Relaxed surfaces of Zr3Ti2Ga3 (P63/mcm)

Miller indices refer to the conventional cell with roughly a = 8.0 Å, c = 5.5 Å. A slab's termination, or an adsorbate's site, needn't be the most stable one. Unless it was free, the lattice is the bulk crystal's, which may come from another functional.

A (10-10) slab (12 Ga, 8 Ti and 12 Zr atoms, net moment 6.9 μB), relaxed in r2SCAN with the first 16 atoms held:
32
Lattice="5.4912 0 0 0 7.9279 0 0 0 27.054" pbc="T T F"
Zr 4.118 2.882 6.446
Zr 1.373 5.046 6.446
Ti 0 0 7.031
Ti 2.746 0 7.031
Ga 1.373 2.378 7.128
Ga 4.118 5.55 7.128
Ga 4.118 1.58 8.777
Ga 1.373 6.348 8.777
Ti 0 3.964 9.07
Ti 2.746 3.964 9.07
Zr 1.373 0.969 9.761
Zr 4.118 6.959 9.761
Zr 4.118 1.937 11.438
Ga 1.373 3.172 11.438
Ga 4.118 4.756 11.438
Zr 1.373 5.991 11.438
Zr 1.373 0.977 13.106
Zr 4.118 6.951 13.106
Ti 0 3.964 13.7
Ti 2.746 3.964 13.7
Ga 4.118 1.579 14.192
Ga 1.373 6.349 14.192
Ga 1.373 2.386 15.539
Ga 4.118 5.542 15.539
Ti 0 0 16.059
Ti 2.746 0 16.059
Zr 4.118 3.009 16.652
Zr 1.373 4.919 16.652
Ga 4.118 0.806 18.249
Zr 1.373 2.086 18.211
Zr 4.118 5.842 18.211
Ga 1.373 7.122 18.249

A (10-10) slab (12 Ga, 8 Ti and 12 Zr atoms, net moment 6.9 μB), relaxed in r2SCAN with the first 16 atoms held:
32
Lattice="5.4912 0 0 0 7.9279 0 0 0 27.054" pbc="T T F"
Ga 4.118 0.806 6.302
Zr 1.373 2.08 6.336
Zr 4.118 5.848 6.336
Ga 1.373 7.121 6.302
Zr 4.118 3.011 7.895
Zr 1.373 4.917 7.895
Ti 0 0 8.494
Ti 2.746 0 8.494
Ga 1.373 2.382 9.005
Ga 4.118 5.546 9.005
Ga 4.118 1.586 10.368
Ga 1.373 6.342 10.368
Ti 0 3.964 10.827
Ti 2.746 3.964 10.827
Zr 1.373 0.969 11.438
Zr 4.118 6.959 11.438
Zr 4.118 1.957 13.07
Ga 1.373 3.173 13.146
Ga 4.118 4.755 13.146
Zr 1.373 5.971 13.07
Zr 1.373 0.979 14.811
Zr 4.118 6.949 14.811
Ti 0 3.964 15.497
Ti 2.746 3.964 15.497
Ga 4.118 1.582 15.749
Ga 1.373 6.346 15.749
Ga 1.373 2.379 17.444
Ga 4.118 5.549 17.444
Ti 0 0 17.508
Ti 2.746 0 17.508
Zr 4.118 2.873 18.095
Zr 1.373 5.055 18.095

A (10-10) slab with H added as an adsorbate (24 Ga, 1 H, 16 Ti and 24 Zr atoms, net moment 13.6 μB), relaxed in r2SCAN with the first 32 atoms held:
65
Lattice="5.4912 7.9279 0 -5.4912 7.9279 0 0 0 27.054" pbc="T T F"
Zr -1.373 2.882 6.446
Zr 1.373 5.046 6.446
Zr -1.373 10.81 6.446
Zr 1.373 12.974 6.446
Ti 0 0 7.031
Ti -2.746 7.928 7.031
Ti 0 7.928 7.031
Ti 2.746 7.928 7.031
Ga 1.373 2.378 7.128
Ga -1.373 5.55 7.128
Ga 1.373 10.306 7.128
Ga -1.373 13.478 7.128
Ga -4.118 6.348 8.777
Ga 1.373 6.348 8.777
Ga -1.373 9.508 8.777
Ga 4.118 9.508 8.777
Ti -2.746 3.964 9.07
Ti 0 3.964 9.07
Ti 2.746 3.964 9.07
Ti 0 11.892 9.07
Zr -1.373 6.959 9.761
Zr 4.118 6.959 9.761
Zr -4.118 8.896 9.761
Zr 1.373 8.896 9.761
Ga 1.373 3.172 11.438
Ga -1.373 4.756 11.438
Zr -4.118 5.991 11.438
Zr 1.373 5.991 11.438
Zr -1.373 9.865 11.438
Zr 4.118 9.865 11.438
Ga 1.373 11.1 11.438
Ga -1.373 12.683 11.438
Zr -1.366 6.948 13.105
Zr 4.125 6.949 13.107
Zr -4.125 8.908 13.105
Zr 1.367 8.907 13.107
Ti 0 3.964 13.715
Ti 2.744 3.969 13.691
Ti 0 11.892 13.714
Ti 2.747 11.887 13.691
Ga -4.094 6.346 14.189
Ga 1.396 6.345 14.197
Ga -1.398 9.51 14.189
Ga 4.095 9.511 14.197
Ga 1.406 2.392 15.538
Ga -1.406 5.536 15.538
Ga 1.404 10.316 15.539
Ga -1.404 13.468 15.539
Ti 0 0.001 15.974
Ti 0 7.927 15.974
Ti -2.746 7.928 16.132
Ti 2.746 7.928 16.136
Zr -1.361 2.992 16.67
Zr 1.361 4.936 16.67
Zr -1.356 10.931 16.651
Zr 1.356 12.853 16.651
H 0 3.964 18.001
Zr -1.441 5.87 18.208
Zr -4.05 9.986 18.208
Zr 1.421 10.022 18.207
Zr -1.421 13.762 18.207
Ga -4.273 7.129 18.256
Ga 1.209 7.152 18.264
Ga -1.218 8.726 18.256
Ga 4.282 8.704 18.264

A (10-10) slab with H added as an adsorbate (24 Ga, 1 H, 16 Ti and 24 Zr atoms, net moment 12.7 μB), relaxed in r2SCAN with the first 32 atoms held:
65
Lattice="5.4912 7.9279 0 -5.4912 7.9279 0 0 0 27.054" pbc="T T F"
Zr 1.373 2.08 6.336
Zr -1.373 5.848 6.336
Ga -4.118 7.121 6.302
Ga 1.373 7.121 6.302
Ga -1.373 8.734 6.302
Ga 4.118 8.734 6.302
Zr 1.373 10.008 6.336
Zr -1.373 13.775 6.336
Zr -1.373 3.011 7.895
Zr 1.373 4.917 7.895
Zr -1.373 10.939 7.895
Zr 1.373 12.845 7.895
Ti 0 0 8.494
Ti -2.746 7.928 8.494
Ti 0 7.928 8.494
Ti 2.746 7.928 8.494
Ga 1.373 2.382 9.005
Ga -1.373 5.546 9.005
Ga 1.373 10.31 9.005
Ga -1.373 13.474 9.005
Ga -4.118 6.342 10.368
Ga 1.373 6.342 10.368
Ga -1.373 9.514 10.368
Ga 4.118 9.514 10.368
Ti -2.746 3.964 10.827
Ti 0 3.964 10.827
Ti 2.746 3.964 10.827
Ti 0 11.892 10.827
Zr -1.373 6.959 11.438
Zr 4.118 6.959 11.438
Zr -4.118 8.896 11.438
Zr 1.373 8.896 11.438
Ga 1.371 3.172 13.145
Ga -1.373 4.755 13.144
Zr -4.119 5.973 13.074
Zr 1.373 5.973 13.074
Zr -1.373 9.881 13.077
Zr 4.118 9.883 13.064
Ga 1.374 11.099 13.145
Ga -1.373 12.684 13.144
Zr -1.373 6.942 14.822
Zr 4.118 6.948 14.819
Zr -4.119 8.903 14.814
Zr 1.373 8.903 14.814
Ti -2.745 3.968 15.49
Ti -0.001 3.968 15.49
Ti -2.745 11.886 15.487
Ti -0.001 11.886 15.487
Ga 4.118 9.509 15.73
Ga -4.129 6.349 15.757
Ga 1.384 6.349 15.757
Ga -1.373 9.5 15.762
Ga 1.384 2.381 17.417
Ga -1.373 5.539 17.438
Ga 1.362 10.309 17.417
Ga -1.373 13.476 17.417
Ti -0.012 0.02 17.541
Ti -2.76 7.912 17.526
Ti 0.014 7.912 17.526
Ti 2.757 7.947 17.541
Zr -1.373 2.826 18.092
Zr 1.364 5.045 18.089
Zr -1.373 10.816 18.094
Zr 1.381 12.973 18.089
H 4.118 8.721 18.75
